Relaxed surfaces of La3CuO (Cmcm)

Miller indices refer to the conventional cell with roughly a = 3.8 Å, b = 12.7 Å, c = 10.0 Å. A slab's termination, or an adsorbate's site, needn't be the most stable one. Unless it was free, the lattice is the bulk crystal's, which may come from another functional.

A (010) slab (4 Cu, 12 La and 4 O atoms, net moment 0.9 μB), relaxed in r2SCAN:
20
Lattice="3.8676 0 0 0 9.9274 0 0 0 28.3294" pbc="T T F"
O 0 5.369 8.322
La 0 7.579 8.884
La 1.934 4.347 8.975
La 1.934 0.825 9.85
Cu 0 2.63 11.035
Cu 1.934 7.329 11.025
La 0 5.327 12.437
La 0 9.175 12.529
La 1.934 2.237 13.396
O 1.934 4.77 13.973
O 1.934 9.733 14.356
La 1.934 7.201 14.934
La 0 4.212 15.8
La 0 0.363 15.892
Cu 1.934 2.365 17.305
Cu 0 7.594 17.294
La 1.934 5.789 18.479
La 0 2.615 19.446
La 1.934 9.311 19.354
O 0 0.406 20.008

A (010) slab (8 Cu, 24 La and 8 O atoms, net moment 1.9 μB), relaxed in r2SCAN with the first 16 atoms held:
40
Lattice="3.8676 0 0 0 19.8548 0 0 0 27.5459" pbc="T T F"
Cu 0 2.482 11.804
Cu 0 12.409 11.804
Cu 1.934 7.446 11.862
Cu 1.934 17.373 11.862
La 0 5.578 13.381
La 0 9.313 13.381
La 0 15.505 13.381
La 0 19.241 13.381
La 1.934 2.482 14.165
La 1.934 12.409 14.165
O 1.934 0 15.005
O 1.934 4.964 15.005
O 1.934 9.927 15.005
O 1.934 14.891 15.005
La 1.934 7.446 15.845
La 1.934 17.373 15.845
La 0 1.312 7.379
La 0 11.232 7.376
O 0 9.777 8.896
O 0 19.704 8.893
O 0 5.206 9.194
O 0 15.137 9.188
La 0 7.459 9.626
La 0 17.388 9.628
La 1.934 4.196 9.884
La 1.934 14.125 9.876
La 1.934 0.661 10.413
La 1.934 10.592 10.413
La 0 14.28 16.649
La 0 0.582 16.662
La 0 4.35 16.651
La 0 10.509 16.674
Cu 1.934 2.418 18.125
Cu 1.934 12.358 18.13
Cu 0 7.053 18.335
Cu 0 17.099 18.322
La 1.934 8.998 19.419
La 1.934 19.049 19.442
La 1.934 5.15 19.647
La 1.934 15.187 19.603
